Relaxed structures: P-3m1 Ag2BaS2(0001) on Fd-3m Si(111)

3 cells of Ag2BaS2(0001) on 4 of Si(111), with [01-10] along [10-1]; the film is strained by +1.9% and +1.9% in the plane and −1.6% along its normal. The learned potential PET-MAD placed the film on the substrate, for up to three pairs of terminations. DFT then relaxed up to 6 Å on each side of the interface, with the rest of the substrate held and the rest of the film rigid, and the same atoms of each slab alone.

The interface (24 Ag, 12 Ba, 4 H, 24 S and 64 Si atoms), relaxed in r2SCAN+rVV10:
128
Lattice="7.6806 0 0 -3.8403 6.6516 0 0 0 67.2" pbc="T T F"
H 0.012 0.006 7.194
H 3.852 0.006 7.194
H -1.909 3.332 7.194
H 1.932 3.332 7.194
Si 0.009 0.004 8.687
Si 3.849 0.004 8.687
Si -1.912 3.33 8.687
Si 1.929 3.33 8.687
Si 1.928 1.111 9.443
Si 5.768 1.111 9.443
Si 0.008 4.437 9.443
Si 3.848 4.437 9.443
Si 1.929 1.112 11.793
Si 5.77 1.112 11.793
Si 0.009 4.438 11.793
Si 3.85 4.438 11.793
Si 0.01 2.22 12.572
Si 3.85 2.22 12.572
Si -1.911 5.546 12.572
Si 1.93 5.546 12.572
Si 0 2.217 14.919
Si 3.84 2.217 14.919
Si -1.92 5.543 14.919
Si 1.92 5.543 14.919
Si 0 0 15.703
Si 3.84 0 15.703
Si -1.92 3.326 15.703
Si 1.92 3.326 15.703
Si 0 0 18.054
Si 3.84 0 18.054
Si -1.92 3.326 18.054
Si 1.92 3.326 18.054
Si 1.92 1.109 18.838
Si 5.76 1.109 18.838
Si 0 4.434 18.838
Si 3.84 4.434 18.838
Si 1.92 1.109 21.19
Si 5.76 1.109 21.19
Si 0 4.434 21.19
Si 3.84 4.434 21.19
Si 0 2.217 21.974
Si 3.84 2.217 21.974
Si -1.92 5.543 21.974
Si 1.92 5.543 21.974
Si 0 2.217 24.326
Si 3.84 2.217 24.326
Si -1.92 5.543 24.326
Si 1.92 5.543 24.326
Si 0 0 25.109
Si 3.84 0 25.109
Si -1.92 3.326 25.109
Si 1.92 3.326 25.109
Si 0.013 0.003 27.458
Si 1.896 3.336 27.459
Si 5.751 3.3 27.461
Si -0.006 6.647 27.504
Si 3.833 4.43 28.188
Si 1.909 1.134 28.258
Si 5.781 1.09 28.266
Si -0.033 4.413 28.264
Si 3.828 4.429 30.545
Si 1.913 1.124 30.634
Si 5.771 1.078 30.646
Si -0.038 4.421 30.643
Si 3.854 2.232 31.266
Si -1.969 5.548 31.29
Si 1.915 5.496 31.296
Si -0.01 2.21 31.515
Ag 4.534 2.216 33.621
Ag 1.493 4.782 33.619
Ag -2.389 6.217 33.622
S 0.013 2.206 33.763
S -0.036 6.625 34.612
S 3.805 4.411 34.691
Ba 6.385 0.033 36.248
Ba -1.277 4.357 36.247
Ba 2.459 2.18 36.267
S 5.064 2.191 38.066
S 1.252 4.426 38.066
S -2.591 6.601 38.067
Ag -0.04 2.187 38.926
Ag 3.8 4.404 38.926
Ag -0.04 6.622 38.926
Ag 5.081 2.187 40.688
Ag 1.241 4.404 40.688
Ag -2.599 6.621 40.688
S -0.039 2.188 41.548
S 3.801 4.405 41.548
S -0.039 6.622 41.548
Ba 2.521 2.188 43.353
Ba -1.32 4.405 43.353
Ba 2.521 6.622 43.353
S 5.081 2.188 45.158
S 1.24 4.405 45.158
S -2.6 6.622 45.158
Ag -0.04 2.187 46.016
Ag 3.8 4.404 46.016
Ag -0.04 6.622 46.016
Ag 5.081 2.187 47.778
Ag 1.241 4.404 47.778
Ag -2.599 6.621 47.778
S -0.039 2.188 48.637
S 3.801 4.405 48.637
S -0.039 6.622 48.637
Ba 2.521 2.188 50.442
Ba -1.32 4.405 50.442
Ba 2.521 6.622 50.442
S 5.081 2.188 52.247
S 1.24 4.405 52.247
S -2.6 6.622 52.247
Ag -0.04 2.187 53.105
Ag 3.8 4.404 53.105
Ag -0.04 6.622 53.105
Ag 5.081 2.187 54.868
Ag 1.241 4.404 54.868
Ag -2.599 6.621 54.868
S -0.037 2.187 55.74
S 3.803 4.404 55.74
S -0.037 6.621 55.74
Ba 2.522 2.188 57.547
Ba -1.319 4.405 57.547
Ba 2.522 6.622 57.547
S 5.082 2.187 59.442
S 1.242 4.404 59.442
S -2.599 6.622 59.442
Ag -0.04 2.185 59.886
Ag 3.801 4.402 59.886
Ag -0.04 6.619 59.886

The strained slab of P-3m1 Ag2BaS2(0001) alone (24 Ag, 12 Ba and 24 S atoms), relaxed in r2SCAN+rVV10:
60
Lattice="7.6806 0 0 -3.8403 6.6516 0 0 0 40.32" pbc="T T F"
Ag 5.059 2.169 7.182
Ag 1.222 4.385 7.182
Ag -2.618 6.604 7.182
S -0.059 2.169 7.612
S 3.782 4.386 7.611
S -0.058 6.603 7.611
Ba 2.501 2.169 9.523
Ba -1.339 4.386 9.52
Ba 2.502 6.603 9.52
S 5.061 2.169 11.327
S 1.22 4.386 11.327
S -2.62 6.603 11.327
Ag -0.063 2.168 12.189
Ag 3.777 4.386 12.189
Ag -0.063 6.603 12.189
Ag 5.058 2.168 13.951
Ag 1.218 4.385 13.951
Ag -2.622 6.602 13.951
S -0.062 2.169 14.81
S 3.778 4.386 14.81
S -0.062 6.603 14.81
Ba 2.497 2.169 16.616
Ba -1.343 4.386 16.616
Ba 2.497 6.603 16.616
S 5.058 2.169 18.421
S 1.217 4.386 18.421
S -2.623 6.603 18.421
Ag -0.063 2.168 19.279
Ag 3.777 4.386 19.279
Ag -0.063 6.603 19.279
Ag 5.058 2.168 21.041
Ag 1.218 4.385 21.041
Ag -2.622 6.602 21.041
S -0.062 2.169 21.9
S 3.778 4.386 21.9
S -0.062 6.603 21.9
Ba 2.497 2.169 23.705
Ba -1.343 4.386 23.705
Ba 2.497 6.603 23.705
S 5.058 2.169 25.51
S 1.217 4.386 25.51
S -2.623 6.603 25.51
Ag -0.063 2.168 26.368
Ag 3.777 4.386 26.368
Ag -0.063 6.603 26.368
Ag 5.058 2.168 28.13
Ag 1.218 4.385 28.13
Ag -2.622 6.602 28.13
S -0.06 2.168 29.003
S 3.78 4.385 29.003
S -0.06 6.602 29.003
Ba 2.499 2.169 30.81
Ba -1.342 4.386 30.81
Ba 2.499 6.603 30.81
S 5.059 2.168 32.705
S 1.219 4.386 32.705
S -2.622 6.603 32.705
Ag -0.063 2.166 33.148
Ag 3.778 4.383 33.148
Ag -0.063 6.6 33.148
